Relaxed structures: MgAg2SiS4

In MgAg2SiS4, a fraction x of the Mg atoms was replaced by Zn. Every composition used one cell of 16 atoms with 2 of these sites, and the atoms and the lattice relaxed.

MgZnAg4Si2S8 (Amm2), relaxed in PBEsol (VASP):
{"group": "Amm2", "cell": {"a": 7.578, "b": 7.565, "c": 11.516}, "sites": [["Ag", "8f", 0.2451, 0.2412, 0.7498], ["Mg", "2b", 0.5, 0, 0.4981], ["S", "4c", 0.2257, 0, 0.3846], ["S", "4c", 0.2682, 0, 0.8956], ["S", "4d", 0, 0.2298, 0.6061], ["S", "4e", 0.5, 0.2278, 0.114], ["Si", "2a", 0, 0, 0.495], ["Si", "2b", 0.5, 0, 0.0049], ["Zn", "2a", 0, 0, 0.0021]]}

MgZnAg4Si2S8 (Amm2), relaxed in LDA (GPAW):
{"group": "Amm2", "cell": {"a": 7.515, "b": 7.498, "c": 11.349}, "sites": [["Ag", "8f", 0.245, 0.2407, 0.7498], ["Mg", "2b", 0.5, 0, 0.4977], ["S", "4c", 0.2267, 0, 0.3834], ["S", "4c", 0.2663, 0, 0.8953], ["S", "4d", 0, 0.2316, 0.6067], ["S", "4e", 0.5, 0.2292, 0.1151], ["Si", "2a", 0, 0, 0.4949], ["Si", "2b", 0.5, 0, 0.005], ["Zn", "2a", 0, 0, 0.0022]]}
